Relaxed structures from a DFT study of the reaction O-H* + O-Hf(C5H5)(NMe2)2* → (O)2Hf(C5H5)(NMe2)* + HNMe2 (later ligand exchange; following O-H* + HfCp(NMe2)3 → O-Hf(C5H5)(NMe2)2* + HNMe2; the grafted Hf is bonded to two O of the surface) on hydroxylated monoclinic HfO2(-111), with 2.3 terminal OH and 2.3 bridging OH per nm²

They can include metastable forms and reference structures, such as a clean host or a free molecule. Learned potentials proposed many of the starting structures, and made any amorphous part.

A slab (C7H21Hf37NO78), relaxed in r2SCAN+rVV10 with the first 45 atoms held:
144
Lattice="11.8704 0 0 -4.9449 11.0328 0 0 0 27.5" pbc="T T F"
H 5.751 0.775 6.004
H 0.148 4.439 6
H 6.411 8.122 6.001
O 6.536 0.742 6.556
O 0.933 4.409 6.553
O 7.196 8.091 6.554
H 7.313 2.317 6.789
H 1.708 5.995 6.787
H -3.897 9.674 6.787
O 7.827 3.063 7.194
O 2.221 6.74 7.193
O -3.384 10.418 7.194
O 10.59 0.437 7.717
O 4.985 4.115 7.717
O -0.62 7.793 7.717
O 4.18 0.523 7.891
O -1.425 4.201 7.891
O 4.84 7.878 7.891
O 1.743 1.992 8.309
Hf 9.5 2.307 8.263
O 8.008 5.67 8.308
Hf 3.895 5.984 8.263
O 2.403 9.348 8.307
Hf -1.71 9.662 8.263
Hf 6.26 0.164 8.485
O 8.253 0.694 8.528
Hf 3.756 2.563 8.468
Hf 0.655 3.841 8.484
O 2.648 4.372 8.528
Hf -1.849 6.241 8.467
Hf 6.92 7.519 8.484
O -2.957 8.05 8.527
Hf 4.416 9.918 8.467
Hf 0.508 0.409 8.787
Hf 6.774 4.087 8.787
Hf 1.168 7.764 8.787
O 5.817 2.116 9.188
O 0.213 5.793 9.187
O 6.478 9.47 9.187
O -0.556 2.245 9.378
O 5.71 5.923 9.378
O 0.104 9.6 9.378
O 8.502 3.201 9.728
O 2.897 6.879 9.728
O -2.708 10.556 9.728
O 3.696 2.76 10.431
O -1.907 6.457 10.44
O 4.367 10.134 10.436
O 6.621 0.152 10.791
O 1.001 3.832 10.788
O 7.282 7.513 10.795
O 0.202 0.295 10.937
O 6.462 3.971 10.933
O 0.871 7.654 10.947
Hf 5.495 1.977 11.292
Hf -0.143 5.677 11.334
Hf 6.161 9.327 11.298
Hf -0.266 2.278 11.535
Hf 5.997 5.964 11.516
Hf 0.401 9.632 11.544
O 4.227 0.414 11.615
O -1.385 4.081 11.609
O 4.876 7.77 11.592
O 9.63 1.681 11.694
Hf 8.516 3.494 11.745
O 4.008 5.354 11.667
O -1.57 9.041 11.694
Hf -2.699 10.848 11.75
Hf 2.906 7.164 11.755
Hf 8.366 0.113 11.996
Hf 2.741 3.794 11.971
Hf -2.812 7.466 12.03
O 1.752 1.797 12.342
O 8.018 5.471 12.323
O 2.453 9.142 12.354
O 7.244 1.961 12.516
O 1.612 5.621 12.539
O -3.961 9.307 12.521
O 4.529 2.991 12.832
O -1.07 6.641 12.904
O 5.209 10.352 12.852
O 5.952 6.228 13.538
O -0.271 2.554 13.59
O 0.436 9.928 13.56
O 8.837 3.574 13.948
O 3.192 7.189 13.931
O -2.413 10.927 13.911
O 2.396 3.653 14.068
O -3.18 7.329 14.122
O 3.083 11.008 14.106
Hf 7.665 5.353 14.446
Hf 1.481 1.676 14.509
Hf 2.149 9.021 14.504
O 6.256 8.743 14.739
O 5.611 1.409 14.764
Hf 7.611 1.941 14.81
Hf 4.479 3.219 14.782
Hf 1.952 5.596 14.795
Hf -3.623 9.292 14.822
Hf 5.154 10.545 14.816
O 6.481 3.756 14.94
O -0.112 5.087 14.924
O 0.244 0.088 15.021
Hf -1.138 6.952 15.021
O 0.908 7.45 15.038
Hf -0.589 10.851 14.989
Hf -1.249 3.398 15.058
Hf 5.034 7.125 15.054
O -1.499 8.992 15.261
O 9.676 1.537 15.369
O 4.05 5.233 15.386
O 3.27 1.681 15.577
O 3.925 8.999 15.59
O 9.227 5.427 15.814
O 6.688 6.332 16.024
O 0.43 2.666 16.117
O 1.092 10.082 16.096
H 0.968 3.413 16.503
H 1.645 10.771 16.512
O 1.827 4.864 16.7
O -3.724 8.631 16.715
O 7.43 1.613 16.794
H 2.689 4.778 17.114
H 6.62 1.849 17.25
Hf 8.266 6.809 17.293
N -1.366 7.041 17.352
H -1.062 4.951 17.621
H -1.438 9.121 17.69
H 0.193 8.429 17.761
H 0.38 5.927 17.852
C -0.697 5.904 18.011
C -0.859 8.256 18.008
H 6.308 4.601 18.455
H 5.443 7.133 18.673
C 6.857 5.422 18.891
C 6.406 6.761 18.99
H -0.881 5.907 19.093
H -0.937 8.171 19.1
H 8.8 4.486 19.434
C 8.175 5.366 19.389
C 7.443 7.532 19.56
H 7.417 8.596 19.74
C 8.54 6.675 19.796
H -2.387 6.965 20.23

A slab (C7H21Hf37NO78), relaxed in r2SCAN+rVV10 with the first 45 atoms held:
144
Lattice="11.8704 0 0 -4.9449 11.0328 0 0 0 27.5" pbc="T T F"
H 5.751 0.775 6.004
H 0.148 4.439 6
H 6.411 8.122 6.001
O 6.536 0.742 6.556
O 0.933 4.409 6.553
O 7.196 8.091 6.554
H 7.313 2.317 6.789
H 1.708 5.995 6.787
H -3.897 9.674 6.787
O 7.827 3.063 7.194
O 2.221 6.74 7.193
O -3.384 10.418 7.194
O 10.59 0.437 7.717
O 4.985 4.115 7.717
O -0.62 7.793 7.717
O 4.18 0.523 7.891
O -1.425 4.201 7.891
O 4.84 7.878 7.891
O 1.743 1.992 8.309
Hf 9.5 2.307 8.263
O 8.008 5.67 8.308
Hf 3.895 5.984 8.263
O 2.403 9.348 8.307
Hf -1.71 9.662 8.263
Hf 6.26 0.164 8.485
O 8.253 0.694 8.528
Hf 3.756 2.563 8.468
Hf 0.655 3.841 8.484
O 2.648 4.372 8.528
Hf -1.849 6.241 8.467
Hf 6.92 7.519 8.484
O -2.957 8.05 8.527
Hf 4.416 9.918 8.467
Hf 0.508 0.409 8.787
Hf 6.774 4.087 8.787
Hf 1.168 7.764 8.787
O 5.817 2.116 9.188
O 0.213 5.793 9.187
O 6.478 9.47 9.187
O -0.556 2.245 9.378
O 5.71 5.923 9.378
O 0.104 9.6 9.378
O 8.502 3.201 9.728
O 2.897 6.879 9.728
O -2.708 10.556 9.728
O 3.695 2.76 10.432
O -1.907 6.454 10.441
O 4.367 10.128 10.434
O 6.618 0.152 10.789
O 1.001 3.833 10.79
O 7.282 7.511 10.795
O 0.203 0.294 10.937
O 6.462 3.971 10.931
O 0.87 7.653 10.948
Hf 5.491 1.978 11.295
Hf -0.142 5.677 11.333
Hf 6.163 9.325 11.297
Hf -0.265 2.277 11.535
Hf 5.995 5.962 11.515
Hf 0.4 9.632 11.545
O 4.224 0.415 11.618
O -1.383 4.081 11.615
O 4.877 7.771 11.598
O 9.63 1.68 11.685
Hf 8.517 3.493 11.742
O 4.006 5.357 11.664
O -1.573 9.04 11.692
Hf 2.905 7.167 11.757
Hf -2.699 10.848 11.752
Hf 8.367 0.111 11.986
Hf 2.743 3.796 11.975
Hf -2.813 7.464 12.031
O 1.75 1.799 12.344
O 8.017 5.468 12.324
O 2.451 9.144 12.356
O 7.247 1.96 12.509
O 1.612 5.623 12.542
O -3.962 9.304 12.522
O 4.531 3.003 12.836
O 5.217 10.359 12.848
O -1.07 6.643 12.904
O 5.949 6.218 13.539
O -0.287 2.531 13.594
O 0.429 9.921 13.558
O 8.834 3.56 13.942
O 3.189 7.193 13.935
O -2.424 10.925 13.913
O 2.393 3.651 14.072
O -3.186 7.321 14.124
O 3.096 11.013 14.09
Hf 7.663 5.345 14.445
Hf 1.479 1.674 14.511
Hf 2.139 9.031 14.513
O 5.604 1.404 14.714
O 6.248 8.744 14.731
Hf 7.589 1.931 14.793
Hf 4.48 3.213 14.792
Hf 1.953 5.596 14.796
Hf -3.627 9.289 14.823
Hf 5.154 10.545 14.811
O -0.113 5.086 14.92
O 0.237 0.087 15.033
O 6.485 3.748 14.959
Hf -1.138 6.953 15.016
Hf 5.031 7.123 15.049
O 0.906 7.45 15.042
Hf -0.59 10.851 14.995
Hf -1.253 3.402 15.055
O -1.509 8.988 15.251
O 9.653 1.555 15.436
O 4.048 5.234 15.385
O 3.271 1.676 15.575
O 3.925 9.011 15.591
O 9.228 5.411 15.814
O 6.687 6.331 16.017
O 0.426 2.669 16.117
O 1.079 10.094 16.084
H 0.965 3.417 16.5
H 1.585 10.845 16.488
O 7.283 1.395 16.737
O 1.823 4.861 16.7
O -3.736 8.626 16.716
H 2.683 4.767 17.117
H 8.085 1.324 17.261
Hf 8.264 6.801 17.288
N -1.371 7.052 17.346
H -1.023 4.969 17.619
H 0.166 8.469 17.741
H -1.477 9.132 17.683
H 0.396 5.977 17.853
C -0.682 5.931 18.009
C -0.881 8.277 17.996
H 6.445 4.451 18.445
H 5.409 6.922 18.645
C 6.934 5.312 18.877
C 6.394 6.619 18.969
H -0.869 5.934 19.09
H -0.949 8.192 19.089
H 8.932 4.516 19.443
C 8.248 5.35 19.386
C 7.372 7.462 19.542
H 7.272 8.522 19.721
C 8.524 6.681 19.789
H -2.426 7.036 20.226

A slab (C7H21Hf37NO78), relaxed in r2SCAN+rVV10 with the first 45 atoms held:
144
Lattice="11.8704 0 0 -4.9449 11.0328 0 0 0 27.5" pbc="T T F"
H 5.751 0.775 6.004
H 0.148 4.439 6
H 6.411 8.122 6.001
O 6.536 0.742 6.556
O 0.933 4.409 6.553
O 7.196 8.091 6.554
H 7.313 2.317 6.789
H 1.708 5.995 6.787
H -3.897 9.674 6.787
O 7.827 3.063 7.194
O 2.221 6.74 7.193
O -3.384 10.418 7.194
O 10.59 0.437 7.717
O 4.985 4.115 7.717
O -0.62 7.793 7.717
O 4.18 0.523 7.891
O -1.425 4.201 7.891
O 4.84 7.878 7.891
O 1.743 1.992 8.309
Hf 9.5 2.307 8.263
O 8.008 5.67 8.308
Hf 3.895 5.984 8.263
O 2.403 9.348 8.307
Hf -1.71 9.662 8.263
Hf 6.26 0.164 8.485
O 8.253 0.694 8.528
Hf 3.756 2.563 8.468
Hf 0.655 3.841 8.484
O 2.648 4.372 8.528
Hf -1.849 6.241 8.467
Hf 6.92 7.519 8.484
O -2.957 8.05 8.527
Hf 4.416 9.918 8.467
Hf 0.508 0.409 8.787
Hf 6.774 4.087 8.787
Hf 1.168 7.764 8.787
O 5.817 2.116 9.188
O 0.213 5.793 9.187
O 6.478 9.47 9.187
O -0.556 2.245 9.378
O 5.71 5.923 9.378
O 0.104 9.6 9.378
O 8.502 3.201 9.728
O 2.897 6.879 9.728
O -2.708 10.556 9.728
O 3.711 2.795 10.435
O -1.904 6.46 10.434
O 4.377 10.134 10.438
O 6.63 0.163 10.805
O 1.008 3.84 10.798
O 7.291 7.533 10.802
O 6.459 3.971 10.945
O 0.862 7.658 10.948
O 0.207 0.294 10.957
Hf 5.499 1.986 11.292
Hf -0.125 5.671 11.332
Hf 6.156 9.324 11.27
O 4.222 0.422 11.528
Hf 5.998 5.977 11.527
Hf -0.283 2.297 11.586
O -1.397 4.085 11.555
O 4.867 7.766 11.551
Hf 0.387 9.643 11.579
O 9.619 1.653 11.699
Hf 8.518 3.488 11.735
O 4.035 5.352 11.733
O -1.592 9.06 11.715
Hf -2.673 10.906 11.736
Hf 2.896 7.167 11.761
Hf 8.36 0.092 12.006
Hf 2.741 3.799 11.987
Hf -2.771 7.437 12.012
O 1.747 1.838 12.336
O 8.017 5.477 12.312
O 2.437 9.146 12.33
O 1.615 5.633 12.533
O 7.228 1.944 12.557
O -3.959 9.319 12.551
O 4.507 2.89 12.878
O -1.058 6.649 12.885
O 5.218 10.234 12.883
O -0.3 2.594 13.615
O 6.015 6.39 13.551
O 0.4 9.991 13.586
O 8.858 3.531 13.824
O 3.143 7.194 13.944
O -2.359 11.007 13.873
O 2.423 3.702 14.085
O -3.202 7.318 14.129
O 3.062 11.001 14.096
Hf 7.74 5.354 14.422
Hf 1.442 1.748 14.497
Hf 2.131 9.093 14.489
Hf -3.551 9.356 14.563
Hf 7.669 1.995 14.739
O 6.471 3.821 14.73
Hf 4.493 3.251 14.816
Hf 1.919 5.598 14.844
Hf 5.212 10.505 14.827
O -0.06 5.061 14.884
O 0.306 0.081 14.974
Hf -1.214 6.823 15.071
Hf 5.001 7.134 15.057
O 9.727 1.4 15.202
O 5.716 1.493 15.154
Hf -1.393 3.418 15.202
O 6.443 8.733 15.164
O -1.63 9.015 15.249
Hf -0.596 10.921 15.193
O 0.924 7.495 15.299
O 4.074 5.276 15.426
O 3.969 8.976 15.536
O 3.248 1.74 15.559
O 9.411 5.272 15.562
O 1.123 9.963 16.029
O 0.372 2.659 16.145
O 6.629 6.199 16.13
O 8.518 2.965 16.45
H 0.906 3.4 16.542
H 7.181 6.794 16.648
O 1.794 4.847 16.738
H 8.086 3.731 16.844
O -1.1 7.198 17.041
H 2.637 4.758 17.19
Hf 0.244 8.56 17.251
H -2.823 9.401 17.377
N -0.993 10.451 17.44
H 1.949 0.145 17.561
H 3.026 7.144 17.654
C -2.397 10.297 17.836
H 3.972 1.483 17.92
H 5.563 0.688 17.954
C 4.504 0.561 18.185
C 2.31 7.627 18.303
H 3.009 9.742 18.333
C 2.317 8.991 18.682
H 0.918 5.963 18.783
C 1.214 6.988 18.935
H -2.489 10.171 18.923
H 4.396 0.42 19.267
C 1.206 9.202 19.521
C 0.522 7.966 19.675
H 0.933 10.137 19.982
H -0.381 7.806 20.246
